Relaxed structures from a DFT study of CO2 adsorbed on Ni-terminated δ-Ni2Si(100) (axes b < a < c)

They can include metastable forms and reference structures, such as a clean host or a free molecule. Learned potentials proposed many of the starting structures, and made any amorphous part.

A slab (CNi48O2Si24), relaxed in rev-vdW-DF2 with the first 32 atoms held:
75
Lattice="10.2355 0 0 -0.551 10.2207 0 0 0 22.5" pbc="T T F"
Ni 0.311 1.679 6
Ni 7.85 4.234 6
Ni 5.154 6.789 6
Ni 2.457 9.344 6
Ni 4.737 0.949 6.646
Ni 2.041 3.504 6.646
Ni 9.58 6.059 6.646
Ni 6.883 8.614 6.646
Si 9.008 0.055 6.872
Si 6.311 2.61 6.872
Si 3.615 5.165 6.872
Si 0.918 7.72 6.872
Si 2.542 1.332 7.232
Si -0.155 3.887 7.232
Si 7.384 6.443 7.232
Si 4.687 8.998 7.232
Ni 8.507 2.226 7.459
Ni 5.81 4.782 7.459
Ni 3.114 7.337 7.459
Ni 0.417 9.892 7.459
Ni 6.777 0.401 8.104
Ni 4.081 2.956 8.104
Ni 1.384 5.511 8.104
Ni 8.923 8.067 8.104
Ni 0.762 2.154 8.508
Ni 8.3 4.709 8.508
Ni 5.604 7.264 8.508
Ni 2.907 9.819 8.508
Ni 9.268 0.329 9.154
Ni 6.571 2.884 9.154
Ni 3.874 5.439 9.154
Ni 1.178 7.994 9.154
Si 4.992 1.218 9.273
Si 2.294 3.784 9.347
Si 9.838 6.333 9.344
Si 7.148 8.882 9.343
Si 8.74 2.462 9.78
Si 6.035 5.021 9.778
Si 3.34 7.573 9.789
Si 0.642 10.129 9.792
Ni 2.774 1.583 9.893
Ni 0.079 4.136 9.931
Ni 7.619 6.69 9.93
Ni 4.923 9.246 9.902
Ni 1.796 5.958 10.538
Ni 9.341 8.508 10.542
Ni 7.213 0.811 10.57
Ni 4.459 3.417 10.588
Ni 0.37 1.735 11.037
Ni 7.9 4.285 11.04
Ni 5.201 6.837 11.037
Ni 2.487 9.376 11.063
Ni 4.722 0.926 11.482
Ni 2.043 3.471 11.591
Ni 9.568 6.048 11.576
Ni 6.855 8.61 11.584
Si 6.299 2.582 11.967
Si 2.535 1.296 12.202
Ni 8.514 2.204 12.204
Ni 5.792 4.78 12.213
Si 3.549 5.082 12.245
Ni 3.096 7.299 12.22
Si 4.673 8.976 12.212
Ni 0.368 9.876 12.224
Si -0.153 3.884 12.263
Si 7.379 6.443 12.259
Si 0.859 7.664 12.275
Si 8.359 10.199 12.31
Ni 1.355 5.484 12.902
Ni 8.891 8.032 12.91
Ni 6.696 0.4 12.968
Ni 4.146 2.802 12.988
C 4.986 1.955 14.483
O 5.852 1.092 14.67
O 4.224 2.687 15.113

A slab (CNi48O2Si24), relaxed in rev-vdW-DF2 with the first 32 atoms held:
75
Lattice="10.2355 0 0 -0.551 10.2207 0 0 0 22.5" pbc="T T F"
Ni 0.311 1.679 6
Ni 7.85 4.234 6
Ni 5.154 6.789 6
Ni 2.457 9.344 6
Ni 4.737 0.949 6.646
Ni 2.041 3.504 6.646
Ni 9.58 6.059 6.646
Ni 6.883 8.614 6.646
Si 9.008 0.055 6.872
Si 6.311 2.61 6.872
Si 3.615 5.165 6.872
Si 0.918 7.72 6.872
Si 2.542 1.332 7.232
Si -0.155 3.887 7.232
Si 7.384 6.443 7.232
Si 4.687 8.998 7.232
Ni 8.507 2.226 7.459
Ni 5.81 4.782 7.459
Ni 3.114 7.337 7.459
Ni 0.417 9.892 7.459
Ni 6.777 0.401 8.104
Ni 4.081 2.956 8.104
Ni 1.384 5.511 8.104
Ni 8.923 8.067 8.104
Ni 0.762 2.154 8.508
Ni 8.3 4.709 8.508
Ni 5.604 7.264 8.508
Ni 2.907 9.819 8.508
Ni 9.268 0.329 9.154
Ni 6.571 2.884 9.154
Ni 3.874 5.439 9.154
Ni 1.178 7.994 9.154
Si 4.996 1.224 9.345
Si 2.301 3.777 9.346
Si 9.842 6.332 9.337
Si 7.14 8.89 9.334
Si 8.732 2.466 9.787
Si 6.035 5.018 9.79
Si 3.339 7.575 9.788
Si 0.641 10.126 9.788
Ni 2.774 1.577 9.927
Ni 0.08 4.134 9.926
Ni 7.619 6.689 9.911
Ni 4.92 9.245 9.924
Ni 7.192 0.845 10.537
Ni 4.498 3.396 10.539
Ni 1.804 5.951 10.537
Ni 9.333 8.499 10.57
Ni 0.347 1.72 11.042
Ni 7.889 4.274 11.045
Ni 5.188 6.825 11.045
Ni 2.498 9.384 11.044
Ni 4.715 0.925 11.576
Ni 2.018 3.479 11.576
Ni 9.557 6.037 11.567
Ni 6.856 8.582 11.563
Ni 8.477 2.198 12.215
Ni 5.781 4.749 12.216
Si 7.37 6.42 12.227
Ni 3.084 7.306 12.215
Ni 0.394 9.866 12.207
Si 8.389 10.203 12.212
Si 2.526 1.316 12.258
Si 6.239 2.534 12.288
Si -0.174 3.871 12.255
Si 3.544 5.09 12.283
Si 0.847 7.647 12.266
Si 4.67 8.978 12.254
Ni 6.744 0.353 12.895
Ni 4.04 2.915 12.905
Ni 1.343 5.471 12.897
Ni 8.884 8.025 12.943
O 8.573 8.16 15.182
C 7.694 8.865 15.522
O 6.822 9.563 15.855

A slab (CNi48O2Si24), relaxed in rev-vdW-DF2 with the first 32 atoms held:
75
Lattice="10.2355 0 0 -0.551 10.2207 0 0 0 22.5" pbc="T T F"
Ni 0.311 1.679 6
Ni 7.85 4.234 6
Ni 5.154 6.789 6
Ni 2.457 9.344 6
Ni 4.737 0.949 6.646
Ni 2.041 3.504 6.646
Ni 9.58 6.059 6.646
Ni 6.883 8.614 6.646
Si 9.008 0.055 6.872
Si 6.311 2.61 6.872
Si 3.615 5.165 6.872
Si 0.918 7.72 6.872
Si 2.542 1.332 7.232
Si -0.155 3.887 7.232
Si 7.384 6.443 7.232
Si 4.687 8.998 7.232
Ni 8.507 2.226 7.459
Ni 5.81 4.782 7.459
Ni 3.114 7.337 7.459
Ni 0.417 9.892 7.459
Ni 6.777 0.401 8.104
Ni 4.081 2.956 8.104
Ni 1.384 5.511 8.104
Ni 8.923 8.067 8.104
Ni 0.762 2.154 8.508
Ni 8.3 4.709 8.508
Ni 5.604 7.264 8.508
Ni 2.907 9.819 8.508
Ni 9.268 0.329 9.154
Ni 6.571 2.884 9.154
Ni 3.874 5.439 9.154
Ni 1.178 7.994 9.154
Si 4.996 1.224 9.346
Si 2.301 3.777 9.346
Si 9.841 6.331 9.335
Si 7.141 8.891 9.337
Si 8.733 2.465 9.788
Si 6.034 5.019 9.79
Si 3.341 7.575 9.786
Si 0.639 10.128 9.788
Ni 2.774 1.577 9.928
Ni 0.08 4.133 9.925
Ni 7.618 6.69 9.911
Ni 4.921 9.245 9.926
Ni 7.193 0.844 10.537
Ni 4.498 3.397 10.539
Ni 1.806 5.95 10.537
Ni 9.333 8.499 10.57
Ni 0.349 1.722 11.044
Ni 7.885 4.271 11.044
Ni 5.192 6.83 11.045
Ni 2.497 9.383 11.042
Ni 4.715 0.925 11.576
Ni 2.019 3.481 11.577
Ni 9.55 6.031 11.563
Ni 6.863 8.591 11.567
Ni 8.478 2.196 12.214
Ni 5.78 4.752 12.216
Si 7.363 6.428 12.229
Ni 3.088 7.306 12.215
Si 0.85 7.649 12.209
Ni 0.394 9.869 12.207
Si 2.527 1.317 12.258
Si 6.24 2.536 12.283
Si -0.173 3.87 12.255
Si 3.543 5.09 12.288
Si 4.673 8.978 12.255
Si 8.389 10.202 12.263
Ni 6.74 0.358 12.897
Ni 4.042 2.914 12.905
Ni 1.339 5.477 12.895
Ni 8.885 8.027 12.944
O 9.049 7.749 15.179
C 9.832 6.944 15.531
O 0.371 6.145 15.876

A slab (CNi48O2Si24), relaxed in rev-vdW-DF2 with the first 32 atoms held:
75
Lattice="10.2355 0 0 -0.551 10.2207 0 0 0 22.5" pbc="T T F"
Ni 0.311 1.679 6
Ni 7.85 4.234 6
Ni 5.154 6.789 6
Ni 2.457 9.344 6
Ni 4.737 0.949 6.646
Ni 2.041 3.504 6.646
Ni 9.58 6.059 6.646
Ni 6.883 8.614 6.646
Si 9.008 0.055 6.872
Si 6.311 2.61 6.872
Si 3.615 5.165 6.872
Si 0.918 7.72 6.872
Si 2.542 1.332 7.232
Si -0.155 3.887 7.232
Si 7.384 6.443 7.232
Si 4.687 8.998 7.232
Ni 8.507 2.226 7.459
Ni 5.81 4.782 7.459
Ni 3.114 7.337 7.459
Ni 0.417 9.892 7.459
Ni 6.777 0.401 8.104
Ni 4.081 2.956 8.104
Ni 1.384 5.511 8.104
Ni 8.923 8.067 8.104
Ni 0.762 2.154 8.508
Ni 8.3 4.709 8.508
Ni 5.604 7.264 8.508
Ni 2.907 9.819 8.508
Ni 9.268 0.329 9.154
Ni 6.571 2.884 9.154
Ni 3.874 5.439 9.154
Ni 1.178 7.994 9.154
Si 4.998 1.222 9.347
Si 2.302 3.776 9.335
Si 9.837 6.335 9.335
Si 7.141 8.889 9.347
Si 8.731 2.463 9.79
Si 6.038 5.02 9.787
Si 3.337 7.573 9.786
Si 0.643 10.132 9.787
Ni 2.777 1.579 9.926
Ni 0.079 4.134 9.913
Ni 7.617 6.691 9.926
Ni 4.92 9.243 9.929
Ni 7.194 0.841 10.539
Ni 4.503 3.395 10.536
Ni 9.338 8.512 10.535
Ni 1.793 5.943 10.57
Ni 0.349 1.72 11.046
Ni 7.888 4.273 11.046
Ni 5.195 6.828 11.042
Ni 2.493 9.387 11.042
Ni 4.714 0.925 11.578
Ni 2.014 3.482 11.565
Ni 9.558 6.03 11.564
Ni 6.86 8.59 11.578
Ni 8.478 2.196 12.215
Si -0.17 3.871 12.237
Ni 5.783 4.75 12.215
Si 3.546 5.094 12.235
Ni 3.092 7.313 12.202
Si 0.851 7.648 12.228
Ni 0.387 9.864 12.216
Si 2.522 1.317 12.256
Si 6.241 2.534 12.285
Si 7.37 6.422 12.256
Si 4.671 8.981 12.261
Si 8.385 10.2 12.287
Ni 6.738 0.36 12.905
Ni 4.037 2.92 12.892
Ni 1.347 5.474 12.949
Ni 8.89 8.021 12.891
O 1.428 5.598 15.174
C 2.081 6.463 15.639
O 2.719 7.311 16.116

A slab (CNi48O2Si24), relaxed in rev-vdW-DF2 with the first 32 atoms held:
75
Lattice="10.2355 0 0 -0.551 10.2207 0 0 0 22.5" pbc="T T F"
Ni 0.311 1.679 6
Ni 7.85 4.234 6
Ni 5.154 6.789 6
Ni 2.457 9.344 6
Ni 4.737 0.949 6.646
Ni 2.041 3.504 6.646
Ni 9.58 6.059 6.646
Ni 6.883 8.614 6.646
Si 9.008 0.055 6.872
Si 6.311 2.61 6.872
Si 3.615 5.165 6.872
Si 0.918 7.72 6.872
Si 2.542 1.332 7.232
Si -0.155 3.887 7.232
Si 7.384 6.443 7.232
Si 4.687 8.998 7.232
Ni 8.507 2.226 7.459
Ni 5.81 4.782 7.459
Ni 3.114 7.337 7.459
Ni 0.417 9.892 7.459
Ni 6.777 0.401 8.104
Ni 4.081 2.956 8.104
Ni 1.384 5.511 8.104
Ni 8.923 8.067 8.104
Ni 0.762 2.154 8.508
Ni 8.3 4.709 8.508
Ni 5.604 7.264 8.508
Ni 2.907 9.819 8.508
Ni 9.268 0.329 9.154
Ni 6.571 2.884 9.154
Ni 3.874 5.439 9.154
Ni 1.178 7.994 9.154
Si 5.001 1.218 9.319
Si 2.295 3.781 9.318
Si 9.837 6.337 9.347
Si 7.147 8.886 9.347
Si 6.053 5.037 9.73
Si 8.733 2.472 9.79
Si 3.346 7.577 9.79
Si 0.649 10.136 9.79
Ni 2.794 1.598 9.899
Ni 0.071 4.134 9.925
Ni 7.621 6.693 9.928
Ni 4.922 9.237 9.925
Ni 7.21 0.82 10.528
Ni 1.779 5.966 10.528
Ni 9.343 8.51 10.538
Ni 4.567 3.469 10.646
Ni 0.355 1.718 11.046
Ni 2.494 9.39 11.045
Ni 7.783 4.268 11.075
Ni 5.191 6.726 11.074
Ni 4.703 0.942 11.545
Ni 2.035 3.469 11.544
Ni 9.546 6.008 11.576
Ni 6.834 8.578 11.576
Si 6.261 2.55 12.101
Si 3.557 5.113 12.094
Si 2.521 1.31 12.21
Ni 8.49 2.192 12.203
Si 7.359 6.416 12.242
Ni 3.08 7.319 12.203
Ni 0.384 9.857 12.219
Si -0.162 3.856 12.256
Si 0.836 7.635 12.276
Si 4.657 8.989 12.256
Si 8.377 10.189 12.276
Ni 5.8 4.772 12.622
Ni 6.721 0.381 12.875
Ni 1.368 5.454 12.874
Ni 8.874 8.015 12.887
Ni 4.074 2.951 13.022
C 4.908 3.854 14.554
O 5.74 4.737 14.752
O 4.158 3.062 15.122
